Relaxed surfaces of LaBO3 (P21/m)

Miller indices refer to the conventional cell with roughly a = 4.2 Å, b = 5.1 Å, c = 6.3 Å, beta = 107.9°. A slab's termination, or an adsorbate's site, needn't be the most stable one. Unless it was free, the lattice is the bulk crystal's, which may come from another functional.

A (121) slab (12 B, 12 La and 36 O atoms), relaxed in r2SCAN:
60
Lattice="8.1288 0 0 -2.9399 8.3134 0 0 0 28.8179" pbc="T T F"
O -0.853 5.191 8.628
B -1.256 3.972 9.215
O 5.536 3.774 9.403
O 1.255 0.204 9.746
La 5.455 6.312 9.715
O 3.029 6.907 9.661
O -0.222 3.274 9.799
La 1.149 5.421 9.919
O 5.642 0.844 10.577
B 3.281 7.946 10.566
B -0.687 8.248 10.63
O -0.332 6.925 10.886
O 2.128 3.753 11.341
La 4.496 2.636 11.393
O 4.345 7.742 11.448
O 2.711 0.904 11.48
La 0.275 1.752 11.527
O 5.392 5.091 11.761
B 2.431 4.586 12.417
O 1.97 5.882 12.379
B 6.428 4.631 12.548
O 6.74 3.294 12.593
O 3.312 4.18 13.366
O -1.133 5.509 13.43
La 0.401 7.455 13.382
O 0.801 0.118 13.497
O 4.508 1.4 13.559
La 4.442 6.542 13.627
O 1.066 2.377 14.206
B 1.326 1.038 14.366
B 5.476 1.003 14.452
O 2.796 7.977 14.612
La -0.58 3.812 15.19
O 2.294 0.641 15.259
O 6.002 1.922 15.32
La 3.461 2.899 15.436
O 4.996 4.845 15.387
O 0.551 6.174 15.452
O 5.251 7.06 16.225
B 5.563 5.724 16.27
O 1.892 4.472 16.439
B 1.431 5.768 16.401
O -1.53 5.264 17.056
La 6.527 0.289 17.291
O 4.091 1.137 17.338
O -0.483 2.612 17.37
La -0.634 7.718 17.425
O 1.734 6.601 17.477
O 4.195 3.429 17.932
O 1.16 1.197 18.241
B 4.55 2.106 18.188
B 0.581 2.408 18.252
La 2.713 4.933 18.899
O 4.085 7.08 19.019
O 5.547 1.836 19.072
La 6.536 4.042 19.103
O 0.833 3.447 19.157
O -1.674 6.58 19.415
B 5.118 6.382 19.603
O 4.715 5.163 20.19
